Cubic WGaF6 from first principles

WGaF6 was built from WTlCl6 (R3m; itself a constructed crystal) by replacing Tl by Ga, then replacing Cl by F.

The geometry is from r2SCAN (our DFT code, 500 eV cutoff) under symmetry constraints. Values from PBEsol (GPAW), r2SCAN+SOC (our DFT code) and PBEsol+SOC (our DFT code) follow a separate relaxation.

Computing times, on virtual CPUs of a shared AMD EPYC server
Method | k-points | One run
r2SCAN (our DFT code) | 7×7×7 | 27 s on 1 CPU
r2SCAN (VASP) | 7×7×7 | not given
PBEsol (GPAW) | 7×7×7 | not given
PBEsol+SOC (our DFT code) | 7×7×7 | 29 s on 1 CPU
r2SCAN+SOC (our DFT code) | 7×7×7 | 53 s on 1 CPU
One run is the wall time to compute the 8-atom cell from scratch, at fixed geometry with those k-points, plus any analysis of its bands, orbitals and charges, which differs between methods.

A machine-learned potential finds that this structure, once disturbed, distorts and gains at least 55 meV per atom. The density of states is a broadened average over interpolated bands, and can be 20% or more from the value at the Fermi level itself.

{"space_group": "F-43m (No. 216)", "abc_angstrom": [8.342, 8.342, 8.342], "angles": [90, 90, 90], "sites": [["F", "24f", 0, 0, 0.2273], ["W", "4a", 0, 0, 0], ["Ga", "4c", 0.25, 0.25, 0.25]]}

Property | r2SCAN | PBEsol | r2SCAN+SOC | PBEsol+SOC
Formation energy (eV/atom) | −2.373 | −2.222 | −2.384 | −2.239
Volume per atom (Å³) | 18.14 | 17.41 | 18.20 | 18.13
Density of states at E_F (states/eV per atom) | 1.83 | 1.74 | 1.30 | 1.29

It has no band gap in r2SCAN, and the states at the Fermi level are mainly W d and F p. In VASP, r2SCAN gives a volume per atom of 17.74 Å³. The hybrid HSE06 in our DFT code has no result, as its electronic state failed the program's own checks. The hybrid HSE06 in the program VASP has no result, as it failed a test of convergence.

At 0 K, the machine-learned potential PET-MAD-S 1.6 finds it unstable, with imaginary vibration at the zone centre (down to 52i cm⁻¹).